Relaxed structures from a DFT study of an O vacancy holding one H in amorphous In-Ga-Zn oxide (In:Ga:Zn = 1:4:1)

They can include metastable forms and reference structures, such as a clean host or a free molecule. Learned potentials proposed many of the starting structures, and made any amorphous part.

A periodic cell (Ga48HIn12O101Zn12, charge +1), relaxed in HSE06:
174
Lattice="12.8 0 0 0 12.8 0 0 0 12.8" pbc="T T T"
Ga 5.073 1.433 0.032
O 7.404 4.519 0.174
O 8.649 12.671 0.213
O 12.793 4.004 0.334
Zn 11.873 5.759 0.262
O 11.25 10.846 0.338
O 8.543 9.85 0.361
O 2.514 6.109 0.549
In 7.037 11.287 0.602
O 11.846 1.282 0.656
O 9.669 3.052 0.726
Ga 1.54 10.763 0.834
Zn 1.561 7.758 0.971
Zn 9.339 1.262 1.225
Ga 2.697 0.954 1.279
O 10.248 5.737 1.256
Ga 4.317 8.8 1.289
O 10.784 8.482 1.352
Zn 1.321 4.775 1.471
Ga 9.905 10.142 1.562
O 7.831 6.717 1.655
O 2.593 9.302 1.675
O 2.833 12.004 1.742
O 4.509 1.619 1.755
In 4.148 5.441 1.784
O 0.251 6.544 1.849
O 5.743 9.936 1.809
Ga 7.273 4.928 2.009
O 5.01 7.286 2.043
Ga 10.136 4.119 2.103
Ga 9.617 7.288 2.199
Ga 12.51 1.837 2.305
O 1.554 1.923 2.318
O 0.5 11.158 2.506
Zn 6.749 8.108 2.614
O 7.008 12.208 2.553
O 11.617 3.361 2.945
O 2.597 4.459 2.943
O 5.705 4.542 2.918
O 10.055 11.431 2.892
O 8.708 8.85 2.972
O 8.564 4.217 3.092
O 9.267 1.292 3.159
In 5.563 0.849 3.324
Ga 2.09 11.628 3.395
Ga 12.374 7.01 3.467
O 12.02 0.625 3.639
Ga 5.983 10.632 3.575
Ga 11.795 11.448 3.585
O 10.546 6.682 3.754
Ga 8.428 12.506 3.845
O 0.166 8.658 3.987
In 2.532 2.559 4.212
O 4.844 11.933 4.186
O 6.029 8.906 4.28
Ga 10.582 1.304 4.508
O 4.594 2.348 4.532
Zn 8.268 2.88 4.463
Zn 2.251 5.648 4.522
O 3.107 7.364 4.472
O 2.744 10.325 4.484
Zn 12.213 4.124 4.63
Ga 1.921 8.725 4.64
O 2.16 0.234 4.657
O 7.173 1.132 4.669
Ga 5.193 4.227 4.741
O 7.632 10.949 4.69
O 0.318 5.876 4.756
Ga 8.85 9.395 4.762
O 10.625 9.861 4.987
O 0.797 2.887 5.216
O 12.541 11.313 5.287
O 10.178 2.823 5.383
O 5.852 5.885 5.447
O 9.629 0.024 5.5
Ga 9.876 6.692 5.487
In 4.934 7.737 5.527
O 3.406 4.407 5.595
O 6.735 3.555 5.71
O 8.428 7.773 5.676
Ga 12.17 9.176 5.754
In 3.706 11.566 5.949
O 9.08 5.135 6.047
Ga 0.884 12.599 5.966
In 6.008 1.636 6.342
O 11.344 7.432 6.345
O 1.097 8.712 6.332
Ga 7.262 5.232 6.451
O 5.33 10.465 6.634
Ga 7.114 10.967 6.585
Zn 10.536 11.194 6.609
O 11.906 4.47 6.652
O 8.737 10.02 6.771
O 4.356 0.5 6.913
Ga 12.644 6.194 6.895
Ga 0.202 2.782 6.999
Ga 10.04 3.758 7.031
O 0.046 0.939 7.065
O 3.771 8.417 7.144
O 1.916 11.52 7.091
Ga 9.055 0.679 7.265
O 1.68 6.205 7.267
O 7.364 12.633 7.336
Ga 2.887 4.732 7.379
O 6.245 7.781 7.505
Ga 7.974 8.45 7.507
O 8.666 2.454 7.661
Ga 2.107 7.99 7.712
O 11.892 9.974 7.652
O 1.676 3.386 7.991
Ga 5.224 9.263 8.122
O 10.336 12.509 8.072
O 7.281 5.388 8.265
Ga 0.8 10.672 8.3
O 5.818 2.135 8.386
O 11.557 2.622 8.379
O 6.968 10.081 8.536
O 10.024 4.826 8.597
O 4.067 5.145 8.593
O 9.106 7.562 8.638
Ga 4.566 0.758 8.707
O 12.415 7.079 8.682
Zn 5.579 6.186 8.804
In 10.943 8.497 8.825
O 1.637 9.212 9.036
In 11.895 0.62 9.136
Ga 7.447 2.408 9.205
Ga 7.257 11.811 9.275
Ga 8.692 5.83 9.392
Ga 11.249 3.988 9.599
O 0.48 11.937 9.576
O 5.426 12.172 9.591
O 8.027 0.729 9.718
O 3.121 1.187 9.724
Ga 1.275 3.359 9.798
O 4.624 8.805 9.786
O 0.073 4.743 9.976
Ga 0.422 6.533 10.243
O 7.543 3.745 10.432
O 2.17 7.009 10.447
O 8.443 11.258 10.6
O 0.388 1.984 10.676
O 10.4 9.135 10.733
O 2.644 3.952 10.831
O 5.584 6.062 10.82
Zn 1.889 12.59 10.81
In 2.689 9.055 10.877
Ga 3.591 2.456 10.963
O 10.922 0.256 11.056
Ga 9.045 0.221 11.234
O 10.714 3.312 11.167
O 9.162 5.595 11.158
Ga 5.75 8.431 11.223
O 3.135 11.077 11.238
Ga 4.894 11.462 11.225
O 7.562 8.038 11.258
Ga 8.656 9.576 11.311
O 5.399 2.509 11.377
In 3.527 5.832 11.473
Ga 6.093 4.356 11.614
H 8.66 1.94 11.69
O 12.246 7.02 11.695
O 6.094 10.202 11.739
Ga 8.95 3.668 11.851
Ga 12.131 2.627 12.129
O 4.2 8.223 12.29
In 11.754 8.954 12.315
O 3.166 1.309 12.371
Zn 8.104 6.55 12.438
O 1.04 9.29 12.45
Ga 11.908 12.402 12.487
O 5.643 12.588 12.514
O 0.93 12.204 12.551
O 4.621 4.542 12.782
